Relaxed structures: P63/mmc Ta2AlC(0001) on I-42d CuGaSe2(110)

11 cells of Ta2AlC(0001) on 2 of CuGaSe2(110), with [5-4-10] along [1-10]; the film is strained by +1.6% and −4.1% in the plane and +1.3% along its normal. The learned potential PET-MAD placed the film on the substrate, for up to three pairs of terminations. DFT then relaxed up to 6 Å on each side of the interface, with the rest of the substrate held and the rest of the film rigid, and the same atoms of each slab alone.

The interface (22 Al, 22 C, 24 Cu, 24 Ga, 48 Se and 44 Ta atoms), relaxed in r2SCAN+rVV10:
184
Lattice="4.6083 6.4309 0 -8.9742 6.4309 0 0 0 50.4" pbc="T T F"
Se -3.401 2.473 7.117
Se -5.584 8.904 7.117
Se -7.938 5.701 7.458
Se -1.146 5.7 7.458
Ga -5.898 6.819 8.037
Ga 0.893 6.819 8.037
Cu -1.494 3.41 8.062
Cu -3.676 9.841 8.062
Cu -6.474 9.459 9.258
Cu 0.317 9.459 9.258
Se 0.098 2.423 9.471
Se -4.485 5.522 9.467
Se 2.306 5.522 9.467
Ga -2.25 6.434 9.456
Ga 4.541 6.435 9.456
Se -2.085 8.853 9.471
Ga -1.067 3.226 11.426
Se -7.863 5.647 11.446
Se -1.071 5.647 11.446
Cu -5.586 6.423 11.412
Cu 1.205 6.423 11.412
Se -5.537 8.832 11.402
Se 1.254 8.832 11.402
Ga -3.25 9.657 11.426
Cu 0 0 13.405
Se 0.021 2.399 13.42
Ga -4.487 3.215 13.405
Ga 2.304 3.215 13.405
Se -4.448 5.639 13.39
Se 2.343 5.639 13.39
Cu -2.183 6.431 13.405
Se -2.161 8.83 13.42
Se -3.356 2.424 15.398
Cu -1.091 3.215 15.383
Se -1.07 5.615 15.368
Ga -5.579 6.431 15.383
Ga 1.213 6.431 15.383
Se -5.539 8.855 15.398
Cu -3.274 9.646 15.383
Se -3.253 12.045 15.368
Se 0.039 2.424 17.346
Se -2.144 8.855 17.346
Ga 0 0 17.361
Cu -4.487 3.215 17.361
Cu 2.304 3.215 17.361
Se -4.466 5.615 17.376
Se 2.326 5.615 17.376
Ga -2.183 6.431 17.361
Ga -1.091 3.215 19.339
Cu -5.579 6.431 19.339
Cu 1.213 6.431 19.339
Se -5.557 8.83 19.323
Se 1.234 8.83 19.323
Ga -3.274 9.646 19.339
Se -7.843 5.639 19.354
Se -1.052 5.639 19.354
Cu 0 0 21.317
Se 0.021 2.399 21.332
Ga -4.487 3.215 21.317
Ga 2.304 3.215 21.317
Se -4.448 5.639 21.301
Se 2.343 5.639 21.301
Cu -2.183 6.431 21.317
Se -2.161 8.83 21.332
Se -3.356 2.424 23.31
Cu -1.091 3.215 23.294
Se -1.07 5.615 23.279
Ga -5.579 6.431 23.294
Ga 1.213 6.431 23.294
Se -5.539 8.855 23.31
Cu -3.274 9.646 23.294
Se -3.253 12.045 23.279
Se 2.35 5.496 25.228
Ga 4.554 6.462 25.222
Cu 0.032 9.661 25.237
Se 0.012 2.444 25.257
Se -4.473 5.625 25.316
Ga -2.183 6.47 25.265
Se -2.212 8.88 25.3
Cu -6.689 9.513 25.276
Cu -5.816 6.79 26.891
Se 1.284 8.706 27.063
Se -7.909 5.679 27.183
Se -1.033 5.686 27.242
Cu 1.281 6.298 27.175
Ga -1.133 3.236 27.267
Ga -3.405 9.651 27.319
Se -5.752 9.056 27.456
Ga 0.639 8.487 29.342
Cu -1.38 6.73 29.421
Se -2.054 9.538 29.352
Se -0.243 2.532 29.506
Se -3.788 5.13 29.525
Se 1.798 5.563 29.488
Cu -8.414 6.102 29.493
Ga -6.004 7.656 29.474
Ta -4.537 3.537 31.546
Ta 0.801 4.071 31.49
Ta 3.279 5.815 31.53
Ta -4.927 6.421 31.533
Ta 0.413 6.99 31.47
Ta -7.813 7.61 31.512
Ta -2.838 11.06 31.518
Ta -1.726 2.329 31.585
Ta -2.098 5.285 31.555
Ta -2.45 8.16 31.558
Ta -5.292 9.325 31.588
C -6.719 6.221 32.749
C -0.61 0.974 32.777
C 1.899 2.734 32.785
C -0.976 3.888 32.774
C -3.838 5.066 32.822
C 1.508 5.644 32.783
C -1.349 6.814 32.814
C -4.208 7.983 32.811
C 1.123 8.56 32.808
C -1.719 9.725 32.783
C -4.575 10.911 32.794
Ta -3.863 12.48 34.035
Ta 0.118 2.535 34.056
Ta -2.742 3.698 34.082
Ta 2.616 4.286 34.056
Ta -5.628 4.87 34.052
Ta -0.238 5.444 34.051
Ta -3.119 6.624 34.091
Ta 2.237 7.205 34.066
Ta -5.993 7.788 34.058
Ta -0.626 8.372 34.068
Ta -3.492 9.551 34.074
Al -1.624 2.357 36.305
Al -4.491 3.527 36.305
Al 0.868 4.111 36.305
Al -1.999 5.28 36.305
Al 3.359 5.865 36.305
Al -4.865 6.45 36.305
Al 0.493 7.034 36.305
Al -7.732 7.619 36.305
Al -2.374 8.204 36.305
Al -5.24 9.373 36.305
Al -2.749 11.127 36.305
Ta 0.128 2.541 38.549
Ta -2.739 3.71 38.549
Ta 2.619 4.295 38.549
Ta -5.605 4.88 38.549
Ta -0.247 5.464 38.549
Ta -3.114 6.633 38.549
Ta 2.244 7.218 38.549
Ta -5.98 7.803 38.549
Ta -0.622 8.387 38.549
Ta -3.488 9.557 38.549
Ta -3.863 12.48 38.549
C -0.587 0.974 39.833
C 1.904 2.728 39.833
C -0.962 3.897 39.833
C -3.829 5.066 39.833
C 1.529 5.651 39.833
C -6.695 6.235 39.833
C -1.337 6.82 39.833
C -4.204 7.989 39.833
C 1.155 8.574 39.833
C -1.712 9.743 39.833
C -4.578 10.912 39.833
Ta -1.686 2.33 41.1
Ta -4.553 3.5 41.1
Ta 0.805 4.084 41.1
Ta -2.061 5.254 41.1
Ta 3.297 5.838 41.1
Ta -4.927 6.423 41.1
Ta 0.431 7.008 41.1
Ta -7.794 7.592 41.1
Ta -2.436 8.177 41.1
Ta -5.302 9.346 41.1
Ta -2.811 11.1 41.1
Al 0.094 2.52 43.339
Al -2.772 3.689 43.339
Al 2.586 4.274 43.339
Al -5.639 4.859 43.339
Al -0.281 5.443 43.339
Al -3.147 6.612 43.339
Al 2.211 7.197 43.339
Al -6.014 7.782 43.339
Al -0.656 8.366 43.339
Al -3.522 9.536 43.339
Al -3.897 12.459 43.339

The strained slab of P63/mmc Ta2AlC(0001) alone (22 Al, 22 C and 44 Ta atoms), relaxed in r2SCAN+rVV10:
88
Lattice="4.6083 6.4309 0 -8.9742 6.4309 0 0 0 25.6" pbc="T T F"
Ta -1.793 2.29 6.95
Ta -4.659 3.459 6.95
Ta 0.699 4.044 6.95
Ta -2.168 5.213 6.95
Ta 3.19 5.798 6.95
Ta -5.034 6.382 6.95
Ta 0.324 6.967 6.95
Ta -7.9 7.552 6.95
Ta -2.542 8.136 6.95
Ta -5.409 9.306 6.95
Ta -2.917 11.059 6.95
C -0.699 0.924 8.166
C 1.792 2.678 8.166
C -1.074 3.848 8.166
C -3.941 5.017 8.166
C 1.417 5.602 8.166
C -6.807 6.186 8.166
C -1.449 6.771 8.166
C -4.316 7.94 8.166
C 1.042 8.525 8.166
C -1.824 9.694 8.166
C -4.69 10.863 8.166
Ta 0.021 2.485 9.437
Ta -2.846 3.654 9.437
Ta 2.512 4.239 9.437
Ta -5.712 4.823 9.437
Ta -0.354 5.408 9.437
Ta -3.221 6.577 9.437
Ta 2.137 7.162 9.437
Ta -6.087 7.746 9.437
Ta -0.729 8.331 9.437
Ta -3.595 9.5 9.437
Ta -3.97 12.423 9.437
Al -1.725 2.316 11.689
Al -4.592 3.485 11.689
Al 0.766 4.07 11.689
Al -2.1 5.239 11.689
Al 3.258 5.824 11.689
Al -4.966 6.409 11.689
Al 0.392 6.993 11.689
Al -7.833 7.578 11.689
Al -2.475 8.162 11.689
Al -5.341 9.332 11.689
Al -2.85 11.085 11.689
Ta 0.027 2.5 13.933
Ta -2.84 3.669 13.933
Ta 2.518 4.254 13.933
Ta -5.706 4.838 13.933
Ta -0.348 5.423 13.933
Ta -3.215 6.592 13.933
Ta 2.143 7.177 13.933
Ta -6.081 7.761 13.933
Ta -0.723 8.346 13.933
Ta -3.589 9.515 13.933
Ta -3.964 12.438 13.933
C -0.688 0.932 15.217
C 1.803 2.686 15.217
C -1.063 3.855 15.217
C -3.93 5.025 15.217
C 1.428 5.609 15.217
C -6.796 6.194 15.217
C -1.438 6.779 15.217
C -4.305 7.948 15.217
C 1.053 8.532 15.217
C -1.813 9.702 15.217
C -4.679 10.871 15.217
Ta -1.787 2.289 16.484
Ta -4.654 3.458 16.484
Ta 0.704 4.043 16.484
Ta -2.162 5.212 16.484
Ta 3.196 5.797 16.484
Ta -5.029 6.382 16.484
Ta 0.33 6.966 16.484
Ta -7.895 7.551 16.484
Ta -2.537 8.135 16.484
Ta -5.403 9.305 16.484
Ta -2.912 11.059 16.484
Al -0.007 2.479 18.724
Al -2.873 3.648 18.724
Al 2.485 4.233 18.724
Al -5.74 4.817 18.724
Al -0.382 5.402 18.724
Al -3.248 6.571 18.724
Al 2.11 7.156 18.724
Al -6.115 7.74 18.724
Al -0.757 8.325 18.724
Al -3.623 9.494 18.724
Al -3.998 12.417 18.724

The interface (22 Al, 22 C, 24 Cu, 24 Ga, 48 Se and 44 Ta atoms), relaxed in r2SCAN+rVV10:
184
Lattice="4.6083 6.4309 0 -8.9742 6.4309 0 0 0 50.4" pbc="T T F"
Se -3.401 2.473 7.142
Se -5.584 8.904 7.142
Se -7.938 5.701 7.484
Se -1.146 5.7 7.484
Cu -1.494 3.41 8.088
Ga -5.898 6.819 8.063
Ga 0.893 6.819 8.063
Cu -3.676 9.841 8.088
Cu -6.474 9.459 9.284
Cu 0.317 9.459 9.284
Se 0.098 2.423 9.497
Se -4.485 5.522 9.492
Se 2.306 5.522 9.492
Ga -2.25 6.434 9.482
Ga 4.541 6.435 9.482
Se -2.085 8.853 9.497
Cu -5.586 6.423 11.438
Cu 1.205 6.423 11.438
Se -5.537 8.832 11.428
Se 1.254 8.832 11.428
Ga -1.067 3.226 11.452
Se -7.863 5.647 11.472
Se -1.071 5.647 11.472
Ga -3.25 9.657 11.452
Cu 0 0 13.431
Se 0.021 2.399 13.446
Ga -4.487 3.215 13.431
Ga 2.304 3.215 13.431
Se -4.448 5.639 13.416
Se 2.343 5.639 13.416
Cu -2.183 6.431 13.431
Se -2.161 8.83 13.446
Se -3.356 2.424 15.424
Cu -1.091 3.215 15.409
Se -1.07 5.615 15.393
Ga -5.579 6.431 15.409
Ga 1.213 6.431 15.409
Se -5.539 8.855 15.424
Cu -3.274 9.646 15.409
Se -3.253 12.045 15.393
Ga 0 0 17.387
Se 0.039 2.424 17.371
Cu -4.487 3.215 17.387
Cu 2.304 3.215 17.387
Se -4.466 5.615 17.402
Se 2.326 5.615 17.402
Ga -2.183 6.431 17.387
Se -2.144 8.855 17.371
Se -5.557 8.83 19.349
Se 1.234 8.83 19.349
Ga -1.091 3.215 19.365
Se -7.843 5.639 19.38
Se -1.052 5.639 19.38
Cu -5.579 6.431 19.365
Cu 1.213 6.431 19.365
Ga -3.274 9.646 19.365
Cu 0 0 21.342
Ga -4.487 3.215 21.342
Ga 2.304 3.215 21.342
Se -4.448 5.639 21.327
Se 2.343 5.639 21.327
Cu -2.183 6.431 21.342
Se 0.021 2.399 21.358
Se -2.161 8.83 21.358
Se -3.356 2.424 23.336
Cu -1.091 3.215 23.32
Se -1.07 5.615 23.305
Ga -5.579 6.431 23.32
Ga 1.213 6.431 23.32
Se -5.539 8.855 23.336
Cu -3.274 9.646 23.32
Se -3.253 12.045 23.305
Cu 2.218 3.295 25.184
Ga -0.007 0.006 25.305
Se 0.013 2.436 25.271
Se -4.437 5.567 25.272
Se 2.301 5.652 25.324
Ga -2.175 6.436 25.321
Se -2.137 8.854 25.309
Cu 0.125 9.617 25.311
Se -5.638 8.732 27.02
Cu -5.627 6.362 27.172
Se -3.36 2.453 27.302
Ga -1.095 3.255 27.271
Cu 1.178 6.517 27.266
Ga -3.413 9.581 27.252
Se -3.259 12.017 27.283
Se -1.076 5.698 27.391
Se 2.304 5.377 29.09
Se 0.059 2.27 29.218
Se -4.556 5.734 29.197
Ga -6.438 9.328 29.202
Ga -3.662 3.386 29.535
Se -2.585 9.145 29.549
Cu -4.333 12.384 29.458
Cu -2.096 5.822 29.63
Al 2.911 5.295 31.44
Al -3.437 10.623 31.386
Al 0.172 3.345 31.52
Al -5.391 5.707 31.511
Al -0.246 6.201 31.473
Al -8.255 6.867 31.541
Al -2.943 7.483 31.485
Al -5.821 8.654 31.511
Al -0.466 9.126 31.518
Al -2.342 1.719 31.558
Al -2.498 4.503 31.582
Ta 1.385 2.046 33.693
Ta -1.488 3.207 33.742
Ta -4.334 4.358 33.7
Ta 0.998 4.962 33.667
Ta -7.187 5.535 33.723
Ta 3.505 6.731 33.704
Ta -4.71 7.305 33.669
Ta 0.62 7.855 33.739
Ta -2.23 9.053 33.691
Ta -5.087 10.247 33.662
Ta -1.87 6.133 33.799
C 2.117 3.611 34.946
C -3.999 8.871 34.949
C -0.371 1.848 34.984
C -3.252 3.005 34.995
C -0.744 4.769 34.996
C -3.649 5.938 34.984
C 1.739 6.51 34.974
C -6.48 7.114 34.958
C -1.139 7.703 34.999
C -1.495 10.607 34.975
C -4.367 11.793 34.965
Ta -2.144 1.646 36.248
Ta 0.355 3.414 36.238
Ta 2.843 5.158 36.232
Ta -5.396 5.752 36.235
Ta -8.251 6.92 36.239
Ta -2.915 7.51 36.247
Ta -5.765 8.678 36.216
Ta -0.41 9.256 36.249
Ta -3.277 10.425 36.233
Ta -2.531 4.576 36.257
Ta -0.024 6.33 36.257
Al 1.458 2.07 38.49
Al -1.408 3.239 38.49
Al -4.274 4.409 38.49
Al 1.084 4.993 38.49
Al -7.141 5.578 38.49
Al -1.783 6.162 38.49
Al 3.575 6.747 38.49
Al -4.649 7.332 38.49
Al 0.709 7.916 38.49
Al -2.158 9.086 38.49
Al -5.024 10.255 38.49
Ta -2.147 1.668 40.717
Ta 0.345 3.421 40.717
Ta -2.521 4.591 40.717
Ta 2.837 5.175 40.717
Ta -5.388 5.76 40.717
Ta -0.03 6.345 40.717
Ta -8.254 6.929 40.717
Ta -2.896 7.514 40.717
Ta -5.763 8.683 40.717
Ta -0.405 9.268 40.717
Ta -3.271 10.437 40.717
C -0.377 1.856 42.007
C -3.244 3.025 42.007
C 2.114 3.61 42.007
C -0.752 4.779 42.007
C -3.619 5.948 42.007
C 1.739 6.533 42.007
C -6.485 7.117 42.007
C -1.127 7.702 42.007
C -3.994 8.871 42.007
C -1.502 10.625 42.007
C -4.368 11.794 42.007
Ta 1.404 2.047 43.301
Ta -1.462 3.216 43.301
Ta -4.328 4.385 43.301
Ta 1.029 4.97 43.301
Ta -7.195 5.554 43.301
Ta -1.837 6.139 43.301
Ta 3.521 6.724 43.301
Ta -4.703 7.308 43.301
Ta 0.655 7.893 43.301
Ta -2.212 9.062 43.301
Ta -5.078 10.232 43.301

The strained slab of P63/mmc Ta2AlC(0001) alone (22 Al, 22 C and 44 Ta atoms), relaxed in r2SCAN+rVV10:
88
Lattice="4.6083 6.4309 0 -8.9742 6.4309 0 0 0 25.6" pbc="T T F"
Al -2.248 1.656 6.887
Al 0.243 3.409 6.888
Al -2.624 4.579 6.887
Al 2.734 5.163 6.887
Al -5.49 5.748 6.887
Al -0.132 6.333 6.887
Al -8.357 6.917 6.887
Al -2.998 7.502 6.887
Al -5.864 8.671 6.887
Al -0.506 9.256 6.887
Al -3.373 10.424 6.887
Ta 1.334 2.058 9.136
Ta -1.533 3.227 9.136
Ta -4.399 4.396 9.136
Ta 0.959 4.981 9.136
Ta -7.266 5.566 9.136
Ta -1.908 6.15 9.136
Ta 3.45 6.735 9.136
Ta -4.774 7.319 9.136
Ta 0.584 7.904 9.136
Ta -2.282 9.073 9.136
Ta -5.149 10.243 9.136
C -0.424 1.872 10.401
C -3.29 3.041 10.401
C 2.068 3.626 10.401
C -0.799 4.795 10.401
C -3.665 5.965 10.401
C 1.693 6.549 10.401
C -6.531 7.134 10.401
C -1.173 7.718 10.401
C -4.04 8.888 10.401
C -1.548 10.642 10.401
C -4.415 11.811 10.401
Ta -2.187 1.682 11.675
Ta 0.304 3.436 11.675
Ta -2.562 4.605 11.675
Ta 2.796 5.19 11.675
Ta -5.429 5.775 11.675
Ta -0.071 6.359 11.675
Ta -8.295 6.944 11.675
Ta -2.937 7.528 11.675
Ta -5.803 8.698 11.675
Ta -0.445 9.282 11.675
Ta -3.312 10.452 11.675
Al 1.411 2.09 13.916
Al -1.456 3.26 13.916
Al -4.322 4.429 13.916
Al 1.036 5.013 13.916
Al -7.189 5.598 13.916
Al -1.831 6.183 13.916
Al 3.527 6.767 13.916
Al -4.697 7.352 13.916
Al 0.661 7.936 13.916
Al -2.205 9.106 13.916
Al -5.072 10.275 13.916
Ta -2.194 1.688 16.142
Ta 0.297 3.442 16.142
Ta -2.569 4.611 16.142
Ta 2.789 5.195 16.142
Ta -5.436 5.78 16.142
Ta -0.078 6.365 16.142
Ta -8.302 6.949 16.142
Ta -2.944 7.534 16.142
Ta -5.811 8.703 16.142
Ta -0.452 9.288 16.142
Ta -3.319 10.457 16.142
C -0.425 1.876 17.433
C -3.292 3.045 17.433
C 2.066 3.63 17.433
C -0.8 4.799 17.433
C -3.667 5.968 17.433
C 1.691 6.553 17.433
C -6.533 7.138 17.433
C -1.175 7.722 17.433
C -4.041 8.891 17.433
C -1.55 10.645 17.433
C -4.416 11.815 17.433
Ta 1.357 2.067 18.727
Ta -1.51 3.236 18.727
Ta -4.376 4.405 18.727
Ta 0.982 4.99 18.727
Ta -7.243 5.575 18.727
Ta -1.885 6.159 18.727
Ta 3.473 6.744 18.727
Ta -4.751 7.329 18.727
Ta 0.607 7.913 18.727
Ta -2.26 9.082 18.727
Ta -5.126 10.252 18.727
